Relaxed crystal structures

Ga4SeS3 (P63/mmc), relaxed in r2SCAN+rVV10:
{"group": "P6_3/mmc", "cell": {"a": 7.244, "c": 15.75}, "sites": [["Ga", "12k", 0.1648, 0.3296, 0.1727], ["Ga", "4f", "2/3", "1/3", 0.1725], ["Se", "4f", "1/3", "2/3", 0.0959], ["S", "12k", 0.8335, 0.667, 0.1057]]}

Al4SeS3 (P63/mmc), relaxed in r2SCAN+rVV10:
{"group": "P6_3/mmc", "cell": {"a": 7.216, "c": 16.098}, "sites": [["Al", "12k", 0.164, 0.328, 0.1697], ["Al", "4f", "2/3", "1/3", 0.1695], ["Se", "4f", "1/3", "2/3", 0.0957], ["S", "12k", 0.8333, 0.6666, 0.1055]]}

InAl3S4 (P63/mmc), relaxed in r2SCAN+rVV10:
{"group": "P6_3/mmc", "cell": {"a": 7.289, "c": 16.067}, "sites": [["Al", "12k", 0.163, 0.326, 0.1684], ["In", "4f", "2/3", "1/3", 0.166], ["S", "4f", "1/3", "2/3", 0.1103], ["S", "12k", 0.8432, 0.6864, 0.0982]]}

InAl3S4 (P2/m), relaxed in r2SCAN+rVV10:
{"group": "P2/m", "cell": {"a": 14.29, "b": 3.64, "c": 8.822, "beta": 125.02}, "sites": [["Al", "2m", 0.0639, 0, 0.183], ["Al", "2n", 0.2759, 0.5, 0.2159], ["Al", "2n", 0.1578, 0.5, 0.8656], ["In", "2m", 0.4269, 0, 0.0544], ["S", "2m", 0.2637, 0, 0.3657], ["S", "2n", 0.9625, 0.5, 0.6793], ["S", "2n", 0.4549, 0.5, 0.2726], ["S", "2m", 0.2173, 0, 0.7772]]}

In4S3Cl3 (P-31m), relaxed in r2SCAN+rVV10:
{"group": "P-31m", "cell": {"a": 6.615, "c": 14.119}, "sites": [["In", "2c", "1/3", "2/3", 0], ["In", "2e", 0, 0, 0.4015], ["In", "4h", "1/3", "2/3", 0.4012], ["S", "6k", 0.6673, 0, 0.3162], ["Cl", "6k", 0.3591, 0, 0.0999]]}

In8SeS5Cl6 (Cm), relaxed in r2SCAN+rVV10:
{"group": "Cm", "cell": {"a": 6.64, "b": 11.518, "c": 14.184, "beta": 89.65}, "sites": [["In", "4b", 0, 0.3334, 0], ["In", "2a", 0.0114, 0, 0.4058], ["In", "4b", 1.0062, 0.3317, 0.4055], ["In", "2a", 0.0058, 0, 0.6018], ["In", "4b", 0.0055, 0.3333, 0.6021], ["Se", "2a", 0.6764, 0, 0.31], ["S", "4b", 0.6752, 0.3336, 0.3211], ["S", "2a", 0.3376, 0, 0.6861], ["S", "4b", 0.3382, 0.3338, 0.6861], ["Cl", "2a", 0.3579, 0, 0.0989], ["Cl", "4b", 0.8181, 0.1811, 0.0997], ["Cl", "2a", 0.6419, 0, 0.9013], ["Cl", "4b", 0.1813, 0.1803, 0.9008]]}

Ge2SeS3 (P42/nmc), relaxed in r2SCAN+rVV10:
{"group": "P4_2/nmc", "origin": 1, "cell": {"a": 7.213, "c": 11.006}, "sites": [["Ge", "8g", 0, 0.2428, 0.1113], ["S", "4c", 0, 0, 0.2382], ["S", "8f", 0.2577, 0.2577, 0], ["Se", "4d", 0, 0.5, 0.2447]]}

Si2SeS3 (P42/nmc), relaxed in r2SCAN+rVV10:
{"group": "P4_2/nmc", "origin": 1, "cell": {"a": 6.981, "c": 11.434}, "sites": [["Si", "8g", 0, 0.2411, 0.1023], ["S", "4c", 0, 0, 0.2193], ["S", "8f", 0.255, 0.255, 0], ["Se", "4d", 0, 0.5, 0.2252]]}

In8SeS5Cl6 (P31m), relaxed in r2SCAN+rVV10:
{"group": "P31m", "cell": {"a": 6.648, "c": 14.092}, "sites": [["In", "2b", "1/3", "2/3", 0], ["In", "3c", 0.3345, 0, 0.4045], ["In", "3c", 0.3315, 0, 0.6021], ["Se", "1a", 0, 0, 0.3066], ["S", "2b", "1/3", "2/3", 0.3207], ["S", "1a", 0, 0, 0.6881], ["S", "2b", "1/3", "2/3", 0.6857], ["Cl", "3c", 0.3648, 0, 0.1007], ["Cl", "3c", 0.6377, 0, 0.9]]}

In8SeS5Cl6 (Cm), relaxed in r2SCAN+rVV10:
{"group": "Cm", "cell": {"a": 6.629, "b": 11.286, "c": 14.054, "beta": 99.26}, "sites": [["In", "2a", 0, 0, 0], ["In", "4b", 0.0127, 0.3414, 0.0124], ["In", "2a", 0.7778, 0, 0.232], ["In", "2a", 0.2665, 0, 0.787], ["In", "2a", 0.5394, 0, 0.5641], ["In", "4b", 0.5145, 0.3146, 0.4819], ["Se", "2a", 0.3947, 0, 0.1355], ["S", "4b", 0.3807, 0.3402, 0.1108], ["S", "2a", 0.6262, 0, 0.8987], ["S", "4b", 0.655, 0.3385, 0.905], ["Cl", "2a", 0.1145, 0, 0.35], ["Cl", "4b", 0.6684, 0.1667, 0.3373], ["Cl", "2a", 0.9337, 0, 0.6684], ["Cl", "4b", 0.4036, 0.1585, 0.6871]]}
